Relaxed structures: Sc2BiO4Br

The outermost plane of O on both faces of a (101) film of Sc2BiO4Br was replaced by S or Se. The film has 16 atoms in its cell. They relaxed, at the in-plane lattice that an earlier step gave it.

A (101) film of Sc2BiO4Br, about 7 Å thick (on the ordered crystal's own axes), relaxed in PBEsol (VASP):
16
Lattice="10.2828 0 0 0 3.8866 0 0 0 19.0821" pbc="T T F"
O 6.129 1.943 6.395
Sc 6.552 0 6.865
Br 9.202 0 7.065
O 2.681 0 7.629
Bi 3.889 1.943 7.792
O 5.438 0 8.418
Sc 1.017 0 8.688
O 1.562 1.943 9.118
O 4.306 1.943 9.964
Sc 4.851 0 10.394
O 0.431 0 10.665
Bi 1.98 1.943 11.29
O 3.188 0 11.453
Br 6.95 0 12.017
Sc 9.6 0 12.218
O 10.022 1.943 12.687

A (101) film of Sc2BiO4Br, about 7 Å thick (on the ordered crystal's own axes), with S for the outermost O, relaxed in PBEsol (VASP):
16
Lattice="10.2828 0 0 0 3.8866 0 0 0 19.2427" pbc="T T F"
S 6.502 1.943 5.387
Sc 7.18 0 6.651
Br 9.661 0 7.377
Bi 4.373 1.943 7.427
O 5.703 0 7.871
O 3.094 0 8.26
Sc 1.397 0 9.309
O 4.762 1.943 9.524
O 1.107 1.943 9.719
Sc 4.472 0 9.933
O 2.775 0 10.983
O 0.166 0 11.372
Bi 1.496 1.943 11.815
Br 6.491 0 11.866
Sc 8.972 0 12.591
S 9.65 1.943 13.856

A (101) film of Sc2BiO4Br, about 7 Å thick (on the ordered crystal's own axes), with Se for the outermost O, relaxed in PBEsol (VASP):
16
Lattice="10.2828 0 0 0 3.8866 0 0 0 19.2427" pbc="T T F"
Se 6.464 1.943 5.197
Sc 7.179 0 6.656
Br 9.654 0 7.396
Bi 4.341 1.943 7.414
O 5.69 0 7.855
O 3.081 0 8.258
Sc 1.392 0 9.323
O 4.758 1.943 9.51
O 1.11 1.943 9.733
Sc 4.477 0 9.92
O 2.788 0 10.985
O 0.178 0 11.388
Br 6.498 0 11.847
Bi 1.528 1.943 11.829
Sc 8.973 0 12.587
Se 9.688 1.943 14.046
